Relaxed point defects in CdS (F-43m)

Each is one defect in a periodic cell, named by the atoms that it adds and removes. Nearby atoms may have rearranged, and its site needn't be the most stable one. Unless it was free, the lattice is the bulk crystal's, which may come from another functional.

One interstitial N atom (Cd27NS27, charge -3), relaxed in r2SCAN:
55
Lattice="-8.8172 0 8.8172 0 8.8172 8.8172 -8.8172 8.8172 0" pbc="T T T"
Cd -2.926 2.93 0.042
Cd -5.908 5.904 0.053
Cd -2.918 0.057 2.92
Cd -0.043 2.929 2.928
Cd -8.762 5.902 2.912
Cd -5.9 8.771 2.918
S -4.408 4.404 4.412
S -7.359 7.355 4.43
S -10.269 10.27 4.434
Cd -5.9 0.062 5.9
Cd -8.779 2.934 5.891
Cd -5.89 5.893 5.893
Cd -0.053 5.902 5.908
Cd -2.918 8.774 5.899
Cd -11.747 11.75 5.89
Cd -8.826 8.811 5.965
S -10.366 7.259 7.271
S -7.285 10.332 7.29
S -7.363 4.425 7.365
S -4.425 7.355 7.363
S -13.205 10.272 7.369
S -10.27 13.195 7.366
Cd -8.818 0.014 8.817
Cd -5.893 2.931 8.779
Cd -2.909 5.903 8.767
Cd -8.815 5.976 8.822
Cd -11.671 8.813 8.809
Cd -5.964 8.808 8.829
Cd -8.817 11.667 8.817
S -13.211 13.23 10.012
S -10.271 4.424 10.274
S -13.206 7.355 10.274
S -16.172 10.276 10.282
S -4.429 10.269 10.271
S -7.362 13.194 10.272
S -10.27 16.176 10.277
S -7.261 7.254 10.377
S -10.344 10.333 10.35
Cd -11.745 5.893 11.745
Cd -8.807 8.81 11.673
Cd -5.888 11.749 11.746
Cd -11.974 11.967 11.972
Cd -14.466 14.472 11.991
S -10.273 7.354 13.209
S -13.226 9.995 13.225
S -7.365 10.274 13.207
S -16.443 13.225 13.245
N -13.227 13.2 13.232
S -10.013 13.231 13.21
S -13.224 16.446 13.231
Cd -14.483 11.964 14.484
Cd -11.988 14.473 14.471
S -10.279 10.279 16.173
S -16.178 16.177 16.18
S -13.242 13.228 16.446

One interstitial N atom (Cd27NS27, charge -1), relaxed in r2SCAN:
55
Lattice="-8.8172 0 8.8172 0 8.8172 8.8172 -8.8172 8.8172 0" pbc="T T T"
Cd -2.828 0.106 2.901
Cd -0.077 2.868 2.908
Cd -5.9 2.938 2.97
Cd -2.963 5.885 2.958
Cd -5.911 8.811 2.984
S -4.439 4.419 4.441
S -7.38 7.334 4.457
S -10.304 10.331 4.505
Cd -8.719 2.812 5.932
Cd -11.487 5.807 5.935
Cd -5.899 5.892 5.932
Cd -8.831 8.841 5.928
Cd -2.955 8.808 5.91
Cd -3.015 2.949 5.951
Cd -8.93 14.644 5.966
S -13.308 10.22 7.334
S -7.344 4.374 7.388
S -4.413 7.333 7.404
S -7.342 10.311 7.39
S -10.269 7.396 7.46
S -10.426 13.222 7.471
Cd -8.832 5.839 8.836
Cd -8.863 11.763 8.844
Cd -8.8 17.576 8.811
Cd -5.877 8.835 8.854
Cd -11.822 8.852 8.864
Cd -14.684 11.727 8.864
Cd -11.879 14.696 9.024
S -7.445 7.396 10.238
S -10.33 4.39 10.297
S -13.271 7.326 10.312
S -16.191 10.241 10.301
S -10.372 10.329 10.33
S -4.4 10.309 10.304
S -7.321 13.202 10.275
S -10.21 16.125 10.274
S -13.423 13.245 10.411
Cd -8.863 8.864 11.767
Cd -11.838 11.856 11.807
Cd -8.807 14.652 11.771
Cd -6.273 5.91 11.913
S -12.519 15.737 12.821
S -10.306 7.334 13.247
S -7.307 10.222 13.227
S -10.124 13.05 13.242
S -13.247 10.272 13.264
S -16.385 13.071 13.325
N -14.095 15.849 13.433
Cd -14.701 11.802 14.704
Cd -14.664 17.46 14.654
S -13.172 13.252 16.122
S -10.29 10.249 16.204
S -16.232 16.094 16.187
Cd -11.785 11.763 17.606
Cd -14.689 14.685 17.587

One interstitial N atom (Cd27NS27, charge +3), loosely relaxed in r2SCAN:
55
Lattice="-8.8172 0 8.8172 0 8.8172 8.8172 -8.8172 8.8172 0" pbc="T T T"
Cd -6.005 8.187 2.795
Cd -2.995 5.8 2.894
Cd -0.43 3.237 3.205
S -4.441 4.354 4.378
S -7.49 7.244 4.447
S -10.342 10.215 4.384
Cd -5.928 5.805 5.813
Cd -2.982 2.891 5.851
Cd -0.08 5.945 5.891
Cd -8.86 8.834 5.891
Cd -2.864 8.62 5.951
Cd -6.003 11.866 6.009
S -7.46 4.395 7.3
S -10.319 7.344 7.311
S -4.51 7.326 7.284
S -13.26 10.209 7.304
S -7.392 10.278 7.324
S -10.344 13.224 7.296
Cd -5.632 3.224 8.404
Cd -0.282 8.611 8.534
Cd -2.933 5.95 8.741
Cd -8.852 5.928 8.78
Cd -11.74 8.828 8.774
Cd -5.932 8.829 8.794
Cd -3.037 11.725 8.801
Cd -8.866 11.769 8.771
Cd -5.936 14.602 8.753
S -13.175 7.223 10.135
S -10.328 4.391 10.173
S -7.393 7.346 10.24
S -10.312 10.274 10.245
S -4.467 10.268 10.249
S -13.235 13.274 10.222
S -7.395 13.201 10.253
S -10.31 16.177 10.288
N -15.627 10.156 10.765
S -14.906 11.219 11.534
Cd -11.621 11.869 11.631
Cd -5.931 5.958 11.71
Cd -8.835 8.83 11.704
Cd -3.037 8.82 11.708
Cd -5.928 11.741 11.711
Cd -8.889 14.617 11.708
S -13.493 10.43 12.962
S -10.345 7.325 13.127
S -7.385 10.267 13.175
S -10.337 13.228 13.238
S -16.234 13.273 13.222
S -13.265 16.147 13.188
Cd -5.929 8.814 14.603
Cd -8.837 11.728 14.598
Cd -11.793 14.743 14.666
S -10.377 10.312 16.074
S -13.216 13.224 16.118
S -16.165 16.17 16.148

One interstitial N atom (Cd27NS27, charge -2, atomic moments summing to 0.7 μB), loosely relaxed in r2SCAN:
55
Lattice="-8.8172 0 8.8172 0 8.8172 8.8172 -8.8172 8.8172 0" pbc="T T T"
Cd -2.904 0.102 2.903
Cd -0.016 2.947 2.94
Cd -8.782 5.889 2.899
Cd -5.911 8.739 2.906
S -4.408 4.394 4.413
S -7.367 7.328 4.428
S -10.252 10.288 4.436
Cd -5.915 0.104 5.919
Cd -8.804 2.948 5.88
Cd -5.887 5.877 5.889
Cd -0.036 5.889 5.921
Cd -2.908 8.739 5.913
Cd -8.825 8.806 5.949
Cd -11.747 11.75 5.89
S -10.356 7.259 7.279
S -7.289 10.312 7.293
S -7.354 4.404 7.365
S -4.423 7.324 7.374
S -13.202 10.292 7.388
S -10.272 13.194 7.371
Cd -8.82 0.029 8.818
Cd -5.876 2.949 8.817
Cd -11.759 2.95 8.821
Cd -8.815 5.946 8.82
Cd -11.686 8.806 8.811
Cd -5.949 8.803 8.827
Cd -8.817 11.665 8.818
Cd -11.72 14.704 8.797
Cd -5.917 14.706 8.841
S -13.177 13.213 10.129
S -10.277 4.406 10.274
S -13.21 7.325 10.264
S -16.164 10.281 10.293
S -10.341 10.312 10.347
S -4.431 10.292 10.251
S -7.36 13.193 10.268
S -10.274 16.186 10.281
S -7.271 7.255 10.366
Cd -11.749 5.876 11.748
Cd -8.808 8.804 11.689
Cd -5.887 11.75 11.747
Cd -11.955 11.882 11.972
Cd -14.501 14.583 11.971
S -10.266 7.327 13.212
S -13.226 10.002 13.228
S -7.38 10.291 13.205
S -10.102 13.214 13.178
N -13.225 13.283 13.229
S -13.226 16.496 13.229
S -16.351 13.211 13.279
Cd -14.497 11.883 14.484
Cd -11.952 14.587 14.487
S -10.288 10.283 16.162
S -16.177 16.187 16.177
S -13.274 13.215 16.329

One interstitial N atom (Cd27NS27, atomic moments summing to 0.7 μB), relaxed in r2SCAN:
55
Lattice="-8.8172 0 8.8172 0 8.8172 8.8172 -8.8172 8.8172 0" pbc="T T T"
Cd -2.697 0.225 2.871
Cd -0.036 2.921 2.919
Cd -5.891 2.939 2.976
Cd -8.803 5.853 2.963
Cd -2.973 5.872 2.973
Cd -5.911 8.809 2.984
S -4.441 4.405 4.451
S -7.372 7.329 4.459
S -10.247 10.371 4.54
Cd -8.759 2.839 5.927
Cd -5.902 5.877 5.935
Cd -8.802 8.827 5.938
Cd -2.97 8.8 5.919
Cd -5.9 11.734 5.921
Cd -3.011 2.963 5.964
Cd -11.521 5.751 5.984
Cd -8.94 14.656 5.971
S -13.296 10.199 7.316
S -7.363 4.374 7.384
S -4.426 7.324 7.407
S -10.283 7.376 7.426
S -7.347 10.281 7.435
S -10.402 13.221 7.479
Cd -8.837 5.845 8.842
Cd -14.711 11.697 8.828
Cd -2.976 11.767 8.8
Cd -5.892 14.691 8.831
Cd -11.823 8.829 8.859
Cd -5.872 8.802 8.881
Cd -8.862 11.756 8.863
Cd -11.864 14.7 8.987
S -10.332 4.391 10.303
S -13.264 7.326 10.326
S -7.433 7.368 10.288
S -16.196 10.245 10.31
S -10.373 10.306 10.322
S -4.397 10.292 10.323
S -7.339 13.198 10.301
S -10.223 16.145 10.28
S -13.391 13.203 10.365
Cd -6.22 5.782 11.821
Cd -8.9 8.836 11.772
Cd -11.839 11.806 11.798
S -12.495 15.785 12.754
S -7.348 10.236 13.209
S -10.183 13.091 13.237
S -10.323 7.324 13.262
S -13.253 10.264 13.271
N -14.06 15.977 13.277
S -16.329 13.106 13.358
Cd -14.743 17.528 14.657
S -13.223 13.251 16.138
S -10.309 10.258 16.199
S -16.206 16.099 16.18
Cd -17.617 17.603 17.613

One interstitial N atom (Cd27NS27, charge +2, atomic moments summing to 0.6 μB), loosely relaxed in r2SCAN:
55
Lattice="-8.8172 0 8.8172 0 8.8172 8.8172 -8.8172 8.8172 0" pbc="T T T"
Cd -6.004 8.046 2.819
Cd -2.935 5.804 2.941
Cd -0.244 3.28 3.232
S -4.41 4.368 4.407
S -10.275 10.278 4.392
S -7.509 7.127 4.499
Cd -6.071 11.818 5.799
Cd -5.872 5.803 5.884
Cd -8.856 8.799 5.877
Cd -11.754 11.731 5.877
Cd -2.599 8.577 6.217
S -10.342 7.313 7.296
S -4.471 7.392 7.296
S -7.392 10.293 7.288
S -10.321 13.266 7.315
S -7.412 4.394 7.351
S -13.242 10.278 7.354
Cd -5.581 3.279 8.571
Cd -5.891 14.539 8.677
Cd -8.842 5.942 8.789
Cd -2.874 6.03 8.766
Cd -11.762 8.8 8.779
Cd -5.912 8.898 8.792
Cd -2.991 11.743 8.815
Cd -8.864 11.771 8.773
Cd -17.545 8.824 8.909
S -13.141 7.129 10.127
S -10.283 4.396 10.219
S -7.407 7.43 10.227
S -10.349 10.291 10.244
S -13.201 13.475 10.25
S -4.431 10.288 10.28
S -7.382 13.204 10.255
S -10.247 16.196 10.322
N -16.047 9.53 10.413
S -15.55 10.93 10.898
Cd -11.835 11.819 11.564
Cd -5.911 6.085 11.725
Cd -2.959 8.843 11.73
Cd -8.843 8.897 11.723
Cd -5.906 11.77 11.729
Cd -8.958 14.538 11.747
S -14.042 10.554 12.409
S -10.339 7.39 13.163
S -7.355 10.288 13.204
S -10.423 13.077 13.218
S -13.213 16.218 13.239
S -16.205 13.474 13.253
Cd -8.818 11.744 14.644
Cd -11.804 14.669 14.65
Cd -5.907 8.842 14.676
Cd -8.872 6.029 14.763
S -13.236 13.077 16.031
S -16.132 16.197 16.205
S -10.181 10.313 16.27

One interstitial N atom (Cd64NS64, charge +1, atomic moments summing to 1.3 μB), loosely relaxed in r2SCAN:
129
Lattice="-11.7562 0 11.7562 0 11.7562 11.7562 -11.7562 11.7562 0" pbc="T T T"
Cd -2.914 2.923 0.033
Cd -5.885 5.878 0.037
Cd -8.833 8.846 0.029
Cd -5.876 2.932 2.944
Cd -0.036 2.923 2.911
Cd -8.819 5.878 2.944
Cd -2.95 5.878 2.947
Cd -5.873 8.807 2.945
Cd -8.837 11.699 2.894
S -4.409 4.4 4.41
S -7.345 7.34 4.408
S -10.297 10.264 4.401
S -13.227 13.211 4.411
Cd -9.121 14.372 5.593
Cd -5.875 0.012 5.875
Cd -8.817 2.942 5.879
Cd -2.944 2.932 5.876
Cd -11.751 5.877 5.877
Cd -5.879 5.871 5.879
Cd -0.039 5.877 5.882
Cd -14.685 8.824 5.87
Cd -8.825 8.797 5.872
Cd -2.946 8.806 5.872
Cd -11.823 11.675 5.865
Cd -5.883 11.705 5.881
S -7.348 4.404 7.349
S -4.406 7.339 7.345
S -7.348 10.258 7.349
S -16.164 13.226 7.35
S -13.229 16.156 7.348
S -10.289 7.339 7.352
S -13.25 10.26 7.383
S -10.355 13.128 7.373
Cd -8.822 0.012 8.821
Cd -11.752 2.932 8.822
Cd -5.879 2.942 8.817
Cd -14.666 5.873 8.815
Cd -8.817 5.871 8.817
Cd -2.944 5.877 8.819
Cd -11.757 8.796 8.828
Cd -5.872 8.796 8.825
Cd -0.027 8.843 8.83
Cd -17.611 8.895 8.835
Cd -8.822 11.69 8.824
Cd -2.894 11.698 8.833
Cd -14.682 11.79 8.828
Cd -11.747 14.722 8.816
Cd -5.597 14.371 9.117
S -10.227 16.205 10.229
S -10.289 4.401 10.289
S -13.233 7.338 10.301
S -7.351 7.338 10.29
S -16.143 10.329 10.313
S -10.302 10.266 10.304
S -4.399 10.263 10.297
S -19.104 13.227 10.289
S -13.205 13.253 10.291
S -16.164 16.162 10.288
S -13.217 19.09 10.285
S -7.371 13.127 10.359
Cd -8.817 14.722 11.749
Cd -11.746 17.618 11.747
Cd -8.823 2.932 11.751
Cd -11.753 5.872 11.753
Cd -5.877 5.876 11.751
Cd -14.694 8.825 11.76
Cd -8.826 8.796 11.758
Cd -5.861 11.674 11.825
Cd -17.629 11.79 11.771
Cd -11.76 11.762 11.759
Cd -14.692 14.707 11.759
Cd -14.686 20.545 11.768
Cd -11.764 23.505 11.761
S -13.231 4.416 13.229
S -16.157 7.346 13.226
S -10.301 7.338 13.233
S -19.078 10.279 13.22
S -13.227 10.294 13.227
S -22.047 13.217 13.229
S -4.409 13.212 13.229
S -16.161 13.252 13.245
S -10.29 13.252 13.205
S -19.108 16.157 13.221
S -13.23 16.178 13.231
S -7.347 16.157 13.23
S -16.168 19.086 13.237
S -10.285 19.09 13.219
S -13.227 22.029 13.228
S -7.38 10.258 13.252
Cd -8.815 5.873 14.664
Cd -11.761 8.825 14.693
Cd -5.868 8.822 14.686
Cd -14.695 11.763 14.694
Cd -8.827 11.789 14.681
Cd -17.637 14.72 14.693
Cd -11.758 14.707 14.692
Cd -14.715 17.617 14.715
Cd -11.768 20.546 14.688
Cd -14.695 23.499 14.697
S -10.311 10.327 16.142
S -19.085 13.16 16.118
S -22.074 16.174 16.142
S -19.156 19.145 16.134
S -13.227 7.346 16.156
S -16.158 10.28 16.157
S -7.349 13.226 16.164
S -13.244 13.251 16.16
S -16.23 16.188 16.231
S -10.287 16.162 16.165
S -13.237 19.087 16.17
S -16.168 22.036 16.169
Cd -8.835 8.893 17.609
Cd -11.77 11.789 17.627
Cd -14.693 14.72 17.635
Cd -17.573 17.858 17.577
S -22.089 19.166 19.048
S -13.218 10.278 19.076
S -16.118 13.159 19.084
S -10.289 13.227 19.104
S -13.221 16.158 19.108
N -19.09 16.996 19.108
S -19.105 22.054 19.104
S -16.132 19.149 19.158
S -19.288 15.449 19.284
Cd -20.656 17.923 20.659
S -13.23 13.217 22.045
S -22.046 22.044 22.044
S -16.146 16.174 22.072
S -19.05 19.17 22.092
